Relaxed structures: amorphous Sn49Ga29In22 oxide

A learned potential made each cell by melting and quenching, and DFT then relaxed it at 0 K.

A cell of the glass, with its volume free (Ga10In8O61Sn17), relaxed in r2SCAN+rVV10:
96
Lattice="10.7406 0 0 0 10.7406 0 0 0 10.7406" pbc="T T T"
O 10.387 4.451 0.007
O 6.53 10.302 0.007
Sn 3.509 2.53 0.079
O 1.829 1.171 0.239
Ga 5.776 5.016 0.388
O 0.542 7.305 0.469
O 5.666 6.878 0.563
O 8.597 7.897 0.767
O 7.578 5.322 0.932
In 1.377 5.469 0.939
O 9.197 10.563 0.948
O 4.077 9.132 0.959
O 2.23 3.544 1.304
O 3.137 6.598 1.385
Sn 10.306 8.833 1.354
O 4.622 1.581 1.483
O 7.536 2.787 1.516
O 10.068 2.368 1.571
Sn 9.105 4.144 1.566
Ga 1.106 2.105 1.713
Sn 5.486 10.412 1.766
O 4.893 4.295 1.907
Ga 8.544 1.182 2.02
Sn 7.166 7.093 1.957
O 1.245 9.549 2.208
O 10.615 5.419 2.37
Ga 2.932 8.861 2.432
O 6.592 8.894 2.747
O 6.779 0.847 2.819
Sn 5.785 2.718 2.8
Ga 4.139 5.847 2.824
O 1.438 1.335 3.312
O 9.679 9.246 3.3
O 4.087 10.149 3.302
O 5.856 6.263 3.364
O 8.461 6.96 3.529
Ga 0.205 10.64 3.636
O 8.826 4.144 3.65
O 9.46 1.114 3.773
O 3.463 7.742 3.869
O 3.032 5.233 4.191
Sn 10.119 5.683 4.268
O 4.517 2.038 4.35
Sn 8 8.948 4.416
O 6.554 3.538 4.535
Ga 9.64 2.756 4.633
In 2.931 0.626 4.65
O 0.63 7.15 4.911
In 5.082 8.948 4.914
O 0.323 3.923 4.972
O 1.173 9.996 5.035
In 6.933 5.592 5.083
O 6.718 10.348 5.148
In 6.423 1.633 5.445
In 2.462 3.717 5.462
Sn 2.615 6.816 5.487
O 6.752 7.776 5.555
O 8.926 6.014 5.818
O 9.134 9.57 6.007
O 8.616 2.099 6.117
O 2.146 1.86 6.168
O 3.943 10.246 6.151
Sn 0.179 8.727 6.283
O 4.345 7.514 6.506
O 2.131 5.385 6.81
O 1.937 8.125 6.921
O 4.161 3.777 7.004
Sn 9.326 0.675 7.237
O 5.778 1.386 7.349
O 6.754 5.659 7.267
In 3.677 1.804 7.588
O 0.178 10.338 7.598
Sn 8.709 6.211 7.778
Ga 5.921 7.305 7.752
Sn 3.418 9.127 7.756
O 9.549 4.459 8.048
O 10.376 7.442 7.964
Sn 3.42 4.986 8.413
O 5.317 9.157 8.444
O 2.642 0.102 8.457
O 8.016 0.083 8.589
O 7.627 7.695 8.658
O 10.475 1.836 8.754
Sn 6.016 0.26 8.941
O 2.298 3.147 9.019
Sn 0.346 3.816 9.031
O 4.549 6.577 8.977
Sn 0.927 0.287 9.406
O 1.65 5.617 9.429
Ga 0.901 7.519 9.39
O 4.548 1.443 9.541
O 2.62 8.3 9.494
O 4.551 4.154 10.045
In 8.324 9.27 9.985
O 10.678 9.387 10.01
Ga 4.018 7.564 10.62

A cell of the glass, with its volume free (Ga11In7O63Sn18), relaxed in r2SCAN+rVV10:
99
Lattice="10.7221 0 0 0 10.7221 0 0 0 10.7221" pbc="T T T"
Ga 5.132 7.146 -0.001
O 9.269 4.749 0.087
O 7.723 8.727 0.053
Sn 7.323 4.399 0.217
O 0.731 6.18 0.226
O 3.829 1.019 0.382
O 3.637 6.136 0.528
Ga 7.731 10.47 0.481
O 2.397 3.515 0.683
O 3.338 8.909 0.69
Sn 5.68 1.741 0.776
In 9.406 7.82 0.843
O 1.401 0.565 0.967
O 7.404 2.631 1.281
Ga 3.976 4.437 1.329
Sn 2.083 7.252 1.346
O 0.526 8.692 1.325
O 9.132 0.485 1.4
In 10.521 4.915 1.787
O 5.549 7.688 1.781
O 6.257 10.627 1.827
Sn 2.621 1.835 1.959
O 6.902 5.036 2.085
O 4.639 2.711 2.215
Sn 0.036 10.479 2.314
O 9.278 6.524 2.397
Sn 4.492 9.328 2.448
O 1.516 5.711 2.675
O 8.827 9.186 2.845
O 9.721 3.452 3.02
Ga 5.818 6.202 2.955
O 3.464 0.273 3.079
O 4.219 5.229 3.093
O 3.041 7.96 3.108
O 0.832 1.446 3.298
In 7.684 3.417 3.326
O 2.721 2.974 3.659
Sn 7.484 10.598 3.654
O 1.09 9.731 3.874
O 6.682 1.656 3.959
Sn 8.931 7.568 4.084
O 5.686 9.494 4.096
Sn 2.472 4.857 4.238
O 6.844 7.002 4.254
In 4.884 2.715 4.397
Ga 1.887 8.12 4.64
O 9.276 0.727 4.652
Sn 10.421 2.547 4.732
O 6.347 4.331 4.714
Sn 2.291 0.319 4.813
O 0.079 7.601 4.817
O 0.704 4.286 5.17
O 9.075 5.873 5.159
O 7.996 9.25 5.281
O 2.2 6.394 5.491
O 3.898 1.283 5.634
O 8.709 3.277 5.674
Sn 6.154 8.264 5.68
Ga 0.178 5.985 5.81
O 2.809 9.301 5.828
O 3.573 4.028 5.875
O 1.257 1.645 5.992
Sn 7.543 5.175 6.222
O 4.47 7.2 6.433
Sn 8.985 10.608 6.573
O 0.275 9.974 6.72
Ga 4.102 5.472 6.947
O 7.297 7.122 6.891
O 7.372 1.03 7.017
Ga 3.254 2.434 6.954
O 5.512 9.546 7.001
O 5.855 4.916 7.353
O 0.211 6.656 7.528
O 9.84 1.387 7.743
Sn 3.748 8.69 7.68
Ga 0.845 0.9 7.804
In 8.418 2.777 7.775
O 4.843 2.356 7.922
O 8.751 4.888 7.886
In 5.711 0.526 8.135
O 8.841 9.262 8.058
Sn 0.143 8.613 8.243
O 2.219 2.036 8.464
O 3.544 4.681 8.605
O 3.687 10.494 8.595
Ga 5.368 3.867 8.811
O 2.124 8.221 8.774
O 0.554 3.952 8.872
In 7.401 7.814 8.857
Sn 10.254 5.546 9.16
O 5.175 8.093 9.163
O 7.108 3.252 9.281
O 0.758 10.382 9.272
Ga 2.2 3.663 9.498
O 9.59 7.408 9.524
O 6.59 0.638 10.041
O 6.647 6.142 10.144
Sn 2.536 10.352 10.232
O 5.18 3.765 10.721

A cell of the glass, with its volume free (Ga10In8O61Sn17), relaxed in r2SCAN+rVV10:
96
Lattice="10.61 0 0 0 10.61 0 0 0 10.61" pbc="T T T"
O 7.971 0.042 0.004
O 3.828 2.282 0.063
In 3.412 8.279 0.263
O 1.345 4.205 0.495
O 9.406 7.964 0.599
In 2.342 1.002 0.717
Sn 9.749 9.983 0.696
Sn 6.101 0.355 0.814
O 9.656 2.087 1.122
In 0.369 6.484 1.136
Ga 4.851 4.981 1.3
O 4.549 6.794 1.513
O 0.897 10.325 1.649
In 6.672 7.241 1.931
O 4.366 0.564 1.962
O 6.551 4.995 1.987
O 6.46 9.312 2.039
O 6.725 1.755 2.14
Ga 2.1 4.04 2.261
O 3.085 8.711 2.347
O 2.053 5.954 2.392
O 2.31 2.125 2.537
O 3.986 4.034 2.572
O 9.112 10.25 2.574
Sn 8.609 1.592 2.843
O 9.976 6.21 2.874
Sn 4.319 2.122 3.297
In 4.81 9.503 3.296
Sn 3.361 7.018 3.427
O 8.748 3.618 3.474
Ga 0.434 10.2 3.503
O 1.093 3.883 3.835
O 7.708 6.568 3.762
Sn 7.056 4.553 3.872
Ga 10.169 4.751 3.948
O 5.403 7.495 3.86
O 10.352 1.386 4.078
O 0.203 8.573 4.24
Ga 9.419 7.435 4.291
O 5.785 3.068 4.418
O 1.949 0.315 4.553
Ga 1.501 2.189 4.557
O 4.754 0.466 4.652
O 7.94 0.909 4.74
O 3.347 8.511 5.038
O 3.289 2.651 5.06
O 3.411 5.877 5.099
O 10.027 5.874 5.443
Ga 6.608 7.206 5.355
O 8.21 8.176 5.623
O 6.54 5.266 5.734
In 4.418 4.184 5.927
In 6.297 1.171 5.958
Sn 9.486 1.46 6.005
Sn 3.208 10.339 5.995
O 8.433 3.183 6.108
O 0.575 2.601 6.28
Sn 3.497 7.197 6.729
O 5.481 7.932 6.683
O 10.524 10.45 6.746
O 5.684 2.808 7.17
O 4.991 10.546 7.191
Sn 10.504 5.87 7.337
O 2.46 8.927 7.346
In 8.976 9.163 7.276
O 7.964 0.569 7.366
O 2.429 0.911 7.498
O 4.527 5.57 7.518
O 1.902 6.15 7.529
Sn 7.483 3.989 7.584
Ga 1.516 2.532 7.879
O 8.502 5.657 7.937
O 3.046 3.561 8.192
O 10.098 7.586 8.286
Sn 5.596 9.072 8.419
Sn 1.247 10.158 8.444
O 0.49 4.309 8.541
O 7.519 8.533 8.625
O 8.726 2.814 8.926
O 4.308 7.574 8.995
Ga 7.978 1.142 9.148
Sn 4.797 2.838 9.102
O 6.299 4.296 9.164
Ga 5.384 5.992 9.164
O 10.076 10.095 9.317
Sn 2.27 5.153 9.361
O 0.892 1.872 9.54
O 6.185 1.465 9.619
Sn 8.564 6.944 9.62
O 2.364 9.927 10.062
O 4.14 4.933 10.195
Sn 10.179 3.369 10.293
O 1.832 6.889 10.293
O 5.115 9.63 10.277
O 6.72 6.703 10.373
O 9.556 5.354 10.555
